Relaxed structures from a DFT study of the reaction PH3(g) → PH2* + H* (dissociative adsorption; PH2 goes to the Ga atom and H to the Ge atom) at the two atoms of one dimer (bare Ge and bare Ga) on clean Ge(001)-2×1

They can include metastable forms and reference structures, such as a clean host or a free molecule. Learned potentials proposed many of the starting structures, and made any amorphous part.

A slab (GaGe111H35P, net moment 1 μB), relaxed in r2SCAN+rVV10 with the first 64 atoms held:
148
Lattice="16.001 0 0 0 16.001 0 0 0 25" pbc="T T F"
H 2 0.829 6
H 6 0.829 6
H 10.001 0.829 6
H 14.001 0.829 6
H 2 3.171 6
H 6 3.171 6
H 10.001 3.171 6
H 14.001 3.171 6
H 2 4.829 6
H 6 4.829 6
H 10.001 4.829 6
H 14.001 4.829 6
H 2 7.171 6
H 6 7.171 6
H 10.001 7.171 6
H 14.001 7.171 6
H 2 8.83 6
H 6 8.83 6
H 10.001 8.83 6
H 14.001 8.83 6
H 2 11.172 6
H 6 11.172 6
H 10.001 11.172 6
H 14.001 11.172 6
H 2 12.83 6
H 6 12.83 6
H 10.001 12.83 6
H 14.001 12.83 6
H 2 15.172 6
H 6 15.172 6
H 10.001 15.172 6
H 14.001 15.172 6
Ge 2 2 7
Ge 6 2 7
Ge 10.001 2 7
Ge 14.001 2 7
Ge 2 6 7
Ge 6 6 7
Ge 10.001 6 7
Ge 14.001 6 7
Ge 2 10.001 7
Ge 6 10.001 7
Ge 10.001 10.001 7
Ge 14.001 10.001 7
Ge 2 14.001 7
Ge 6 14.001 7
Ge 10.001 14.001 7
Ge 14.001 14.001 7
Ge 0 2 8.414
Ge 4 2 8.414
Ge 8.001 2 8.414
Ge 12.001 2 8.414
Ge 0 6 8.414
Ge 4 6 8.414
Ge 8.001 6 8.414
Ge 12.001 6 8.414
Ge 0 10.001 8.414
Ge 4 10.001 8.414
Ge 8.001 10.001 8.414
Ge 12.001 10.001 8.414
Ge 0 14.001 8.414
Ge 4 14.001 8.414
Ge 8.001 14.001 8.414
Ge 12.001 14.001 8.414
Ge 4.055 0 9.822
Ge 7.985 0 9.824
Ge 12.067 0 9.824
Ge 4.015 3.998 9.819
Ge 7.949 4.002 9.829
Ge 12.018 3.999 9.824
Ge 15.953 3.996 9.815
Ge 4.058 8.001 9.825
Ge 7.984 8.001 9.832
Ge 12.046 8 9.832
Ge 15.978 8.004 9.822
Ge 4.015 12.002 9.821
Ge 7.946 11.999 9.831
Ge 12.015 12.001 9.825
Ge 15.949 12.005 9.816
Ge 15.983 15.998 9.82
Ge 2.019 -0.001 11.14
Ge 10.034 0 11.142
Ge 1.975 3.998 11.144
Ge 2.018 8.003 11.138
Ge 1.974 12.002 11.145
Ge 9.982 4.012 11.16
Ge 10.021 8.001 11.174
Ge 9.979 11.988 11.163
Ge 6.024 -0.001 11.323
Ge 14.034 0.003 11.332
Ge 5.971 4 11.318
Ge 13.988 3.985 11.308
Ge 6.022 8.001 11.334
Ge 14.018 7.998 11.33
Ge 5.968 12 11.324
Ge 13.984 12.017 11.31
Ge 2.009 1.989 12.519
Ge 10.004 1.999 12.535
Ge 2.005 6.01 12.512
Ge 1.999 10.002 12.531
Ge 1.999 14.001 12.531
Ge 10 14.004 12.534
Ge 9.976 6.005 12.575
Ge 9.972 9.993 12.579
Ge 5.993 1.998 12.776
Ge 14.025 2.004 12.795
Ge 5.996 5.989 12.785
Ge 14.043 5.975 12.763
Ge 5.998 10.01 12.79
Ge 14.027 10.023 12.759
Ge 5.992 14.002 12.783
Ge 14.01 14.003 12.792
Ge 11.928 1.838 14.131
Ge 3.891 1.871 14.08
Ge 0.116 2.145 14.134
Ge 8.075 2.113 14.114
Ge 0.116 5.85 14.124
Ge 8.062 5.904 14.138
Ge 11.986 5.972 14.138
Ge 3.887 6.13 14.068
Ge 3.913 9.872 14.121
Ge 11.982 10.033 14.142
Ge 0.092 10.137 14.127
Ge 8.062 10.096 14.146
Ge 0.095 13.873 14.134
Ge 8.076 13.877 14.121
Ge 3.912 14.13 14.129
Ge 11.922 14.164 14.131
Ge 1.001 0.005 14.903
Ge 10.961 3.924 14.908
Ge 0.988 7.997 14.89
Ge 3.01 11.999 14.918
Ge 10.951 12.08 14.902
Ge 8.981 15.997 14.914
Ga 10.955 8.002 14.991
Ge 3.128 4.003 15.08
Ge 8.524 7.998 15.356
Ge 3.385 0.017 15.717
Ge 8.577 3.997 15.707
Ge 3.373 7.985 15.702
Ge 0.619 12.002 15.745
Ge 8.576 11.999 15.726
Ge 11.372 0.001 15.752
Ge 0.638 4.002 15.783
H 5.736 4.019 17.036
P 4.327 4.037 17.147
H 4.132 5.156 17.979
H 4.111 2.978 18.05

A slab (GaGe111H35P, net moment 1 μB), relaxed in r2SCAN+rVV10 with the first 64 atoms held:
148
Lattice="16.001 0 0 0 16.001 0 0 0 25" pbc="T T F"
H 2 0.829 6
H 6 0.829 6
H 10.001 0.829 6
H 14.001 0.829 6
H 2 3.171 6
H 6 3.171 6
H 10.001 3.171 6
H 14.001 3.171 6
H 2 4.829 6
H 6 4.829 6
H 10.001 4.829 6
H 14.001 4.829 6
H 2 7.171 6
H 6 7.171 6
H 10.001 7.171 6
H 14.001 7.171 6
H 2 8.83 6
H 6 8.83 6
H 10.001 8.83 6
H 14.001 8.83 6
H 2 11.172 6
H 6 11.172 6
H 10.001 11.172 6
H 14.001 11.172 6
H 2 12.83 6
H 6 12.83 6
H 10.001 12.83 6
H 14.001 12.83 6
H 2 15.172 6
H 6 15.172 6
H 10.001 15.172 6
H 14.001 15.172 6
Ge 2 2 7
Ge 6 2 7
Ge 10.001 2 7
Ge 14.001 2 7
Ge 2 6 7
Ge 6 6 7
Ge 10.001 6 7
Ge 14.001 6 7
Ge 2 10.001 7
Ge 6 10.001 7
Ge 10.001 10.001 7
Ge 14.001 10.001 7
Ge 2 14.001 7
Ge 6 14.001 7
Ge 10.001 14.001 7
Ge 14.001 14.001 7
Ge 0 2 8.414
Ge 4 2 8.414
Ge 8.001 2 8.414
Ge 12.001 2 8.414
Ge 0 6 8.414
Ge 4 6 8.414
Ge 8.001 6 8.414
Ge 12.001 6 8.414
Ge 0 10.001 8.414
Ge 4 10.001 8.414
Ge 8.001 10.001 8.414
Ge 12.001 10.001 8.414
Ge 0 14.001 8.414
Ge 4 14.001 8.414
Ge 8.001 14.001 8.414
Ge 12.001 14.001 8.414
Ge 4.054 0 9.822
Ge 7.985 0 9.824
Ge 12.067 0 9.824
Ge 4.014 3.998 9.819
Ge 7.948 4.002 9.829
Ge 12.019 3.999 9.825
Ge 15.953 3.996 9.815
Ge 4.058 8.001 9.825
Ge 7.984 8.001 9.832
Ge 12.048 8 9.832
Ge 15.978 8.004 9.823
Ge 4.013 12.002 9.82
Ge 7.946 11.999 9.83
Ge 12.016 12.001 9.826
Ge 15.949 12.005 9.817
Ge 15.983 15.998 9.82
Ge 10.035 0 11.141
Ge 1.974 3.998 11.145
Ge 2.018 8.004 11.139
Ge 1.973 12.001 11.146
Ge 2.019 15.999 11.141
Ge 9.982 4.011 11.16
Ge 10.023 8.001 11.173
Ge 9.978 11.988 11.163
Ge 6.023 -0.001 11.323
Ge 14.034 0.002 11.333
Ge 5.97 4 11.318
Ge 13.989 3.985 11.309
Ge 6.022 8 11.334
Ge 14.019 7.999 11.331
Ge 5.967 12 11.323
Ge 13.984 12.017 11.312
Ge 2.008 1.989 12.519
Ge 10.004 1.998 12.534
Ge 2.006 6.01 12.513
Ge 2 10.002 12.533
Ge 2.001 14 12.532
Ge 10 14.004 12.534
Ge 9.977 6.005 12.574
Ge 9.973 9.993 12.579
Ge 5.992 1.999 12.776
Ge 14.024 2.003 12.795
Ge 5.996 5.988 12.784
Ge 14.044 5.975 12.764
Ge 5.996 10.011 12.788
Ge 14.028 10.023 12.762
Ge 5.991 14.002 12.782
Ge 14.01 14.002 12.795
Ge 11.927 1.837 14.13
Ge 3.89 1.872 14.081
Ge 0.115 2.145 14.134
Ge 8.075 2.113 14.114
Ge 0.117 5.851 14.126
Ge 8.062 5.903 14.136
Ge 11.986 5.973 14.138
Ge 3.887 6.131 14.07
Ge 3.914 9.872 14.124
Ge 11.982 10.033 14.144
Ge 0.094 10.136 14.13
Ge 8.06 10.097 14.144
Ge 0.097 13.872 14.135
Ge 8.075 13.879 14.119
Ge 3.912 14.13 14.131
Ge 11.921 14.162 14.132
Ge 1.002 0.005 14.903
Ge 10.961 3.924 14.907
Ge 0.991 7.997 14.893
Ge 3.012 11.999 14.923
Ge 10.947 12.079 14.902
Ge 8.981 15.997 14.915
Ga 10.954 8.002 14.993
Ge 3.127 4.004 15.081
Ge 8.523 7.998 15.352
Ge 3.385 0.018 15.717
Ge 8.578 3.997 15.706
Ge 3.376 7.984 15.706
Ge 0.621 12.002 15.747
Ge 8.57 12.001 15.722
Ge 11.371 0 15.753
Ge 0.637 4.001 15.783
H 5.738 4.027 17.032
P 4.33 4.014 17.145
H 4.138 2.917 18.008
H 4.118 5.095 18.022

A slab (GaGe111H35P, net moment 1 μB), relaxed in r2SCAN+rVV10 with the first 64 atoms held:
148
Lattice="16.001 0 0 0 16.001 0 0 0 25" pbc="T T F"
H 2 0.829 6
H 6 0.829 6
H 10.001 0.829 6
H 14.001 0.829 6
H 2 3.171 6
H 6 3.171 6
H 10.001 3.171 6
H 14.001 3.171 6
H 2 4.829 6
H 6 4.829 6
H 10.001 4.829 6
H 14.001 4.829 6
H 2 7.171 6
H 6 7.171 6
H 10.001 7.171 6
H 14.001 7.171 6
H 2 8.83 6
H 6 8.83 6
H 10.001 8.83 6
H 14.001 8.83 6
H 2 11.172 6
H 6 11.172 6
H 10.001 11.172 6
H 14.001 11.172 6
H 2 12.83 6
H 6 12.83 6
H 10.001 12.83 6
H 14.001 12.83 6
H 2 15.172 6
H 6 15.172 6
H 10.001 15.172 6
H 14.001 15.172 6
Ge 2 2 7
Ge 6 2 7
Ge 10.001 2 7
Ge 14.001 2 7
Ge 2 6 7
Ge 6 6 7
Ge 10.001 6 7
Ge 14.001 6 7
Ge 2 10.001 7
Ge 6 10.001 7
Ge 10.001 10.001 7
Ge 14.001 10.001 7
Ge 2 14.001 7
Ge 6 14.001 7
Ge 10.001 14.001 7
Ge 14.001 14.001 7
Ge 0 2 8.414
Ge 4 2 8.414
Ge 8.001 2 8.414
Ge 12.001 2 8.414
Ge 0 6 8.414
Ge 4 6 8.414
Ge 8.001 6 8.414
Ge 12.001 6 8.414
Ge 0 10.001 8.414
Ge 4 10.001 8.414
Ge 8.001 10.001 8.414
Ge 12.001 10.001 8.414
Ge 0 14.001 8.414
Ge 4 14.001 8.414
Ge 8.001 14.001 8.414
Ge 12.001 14.001 8.414
Ge 4.062 0 9.822
Ge 12.057 0 9.823
Ge 15.985 0 9.824
Ge 4.021 3.999 9.822
Ge 7.953 4.004 9.831
Ge 12.012 4 9.821
Ge 15.948 3.997 9.814
Ge 4.068 8 9.826
Ge 7.983 8.002 9.831
Ge 12.039 7.999 9.832
Ge 15.982 8.001 9.828
Ge 4.019 12.002 9.822
Ge 7.949 11.999 9.83
Ge 12.011 12.001 9.824
Ge 15.946 12.006 9.815
Ge 7.978 15.996 9.817
Ge 2.031 0.002 11.143
Ge 1.974 3.999 11.138
Ge 2.032 8.001 11.142
Ge 1.972 12.002 11.139
Ge 10.017 15.994 11.134
Ge 9.984 4.013 11.166
Ge 10.012 7.996 11.177
Ge 9.979 11.986 11.167
Ge 6.026 0.001 11.328
Ge 14.026 0.003 11.326
Ge 5.976 4.001 11.325
Ge 13.982 3.987 11.303
Ge 6.029 7.997 11.342
Ge 14.012 8.002 11.326
Ge 5.973 12 11.326
Ge 13.98 12.019 11.307
Ge 2.004 2.003 12.532
Ge 10 1.983 12.508
Ge 2.006 5.998 12.528
Ge 2.001 10.003 12.53
Ge 2 14.001 12.529
Ge 9.996 14.002 12.537
Ge 9.985 6.012 12.579
Ge 9.969 9.99 12.578
Ge 6.011 2.002 12.784
Ge 13.998 2.002 12.783
Ge 6.017 5.984 12.799
Ge 14.022 5.979 12.757
Ge 6.004 10.011 12.792
Ge 14.019 10.027 12.756
Ge 5.998 14.002 12.786
Ge 14.002 14.006 12.789
Ge 3.92 1.872 14.125
Ge 11.881 1.853 14.066
Ge 0.084 2.13 14.12
Ge 8.1 2.139 14.117
Ge 0.09 5.868 14.115
Ge 11.964 5.987 14.112
Ge 3.918 6.132 14.118
Ge 3.915 9.874 14.119
Ge 0.085 10.138 14.118
Ge 11.975 10.051 14.137
Ge 0.087 13.874 14.123
Ge 8.081 13.882 14.133
Ge 3.912 14.129 14.125
Ge 11.92 14.179 14.134
Ge 8.087 5.878 14.158
Ge 8.068 10.096 14.153
Ge 0.988 0.002 14.909
Ge 8.989 0.009 14.905
Ge 3.024 4.004 14.921
Ge 0.979 8.004 14.901
Ge 3.011 12 14.912
Ge 10.947 12.096 14.905
Ga 10.99 8.017 15.018
Ge 11.059 3.935 15.099
Ge 8.551 7.993 15.34
Ge 3.377 0.002 15.736
Ge 11.375 0.035 15.725
Ge 0.623 4.001 15.728
Ge 3.37 8.003 15.728
Ge 0.619 12.003 15.737
Ge 8.576 12.001 15.734
Ge 8.569 3.988 15.776
H 13.686 3.879 17.038
P 12.278 3.875 17.164
H 12.079 2.75 17.988
H 12.089 4.92 18.092
